Relaxed structures from a DFT study of gaseous As(CF3)2; name: bis(trifluoromethyl)arsenic

They can include metastable forms and fragments. An ion may have rearranged or come apart. Learned potentials proposed many of the starting structures.

The neutral form of As(CF3)2 (1 As, 2 C and 6 F atoms, doublet), relaxed in ωB97X-D3(BJ):
9
pbc="F F F"
As 0.981 0.926 -0.43
F -0.701 0.687 1.805
C 0.481 0.215 1.381
F 1.415 0.617 2.263
F 0.426 -1.124 1.429
F -0.446 0.287 -2.689
C -0.406 -0.144 -1.414
F -0.113 -1.453 -1.442
F -1.637 -0.011 -0.903

The cation of As(CF3)2 (1 As, 2 C and 6 F atoms, charge +1, singlet), relaxed in ωB97X-D3(BJ):
9
pbc="F F F"
As 0.231 -0.794 1.09
F 2.23 1.011 0.485
C 1.159 0.559 -0.134
F 0.355 1.567 -0.449
F 1.506 -0.101 -1.24
F -1.187 -1.441 -1.392
C -1.275 -0.834 -0.299
F -2.391 -0.31 -0.095
F -0.627 0.342 2.034

The anion of As(CF3)2 (1 As, 2 C and 6 F atoms, charge -1, singlet), relaxed in ωB97X-D3(BJ):
9
pbc="F F F"
As 1.017 0.81 -0.6
F 0.107 -0.012 2.004
C 0.988 -0.352 1.016
F 2.223 -0.297 1.611
F 0.755 -1.684 0.815
F -1.184 1.141 -2.219
C -0.879 0.439 -1.081
F -1.199 -0.858 -1.373
F -1.829 0.814 -0.173
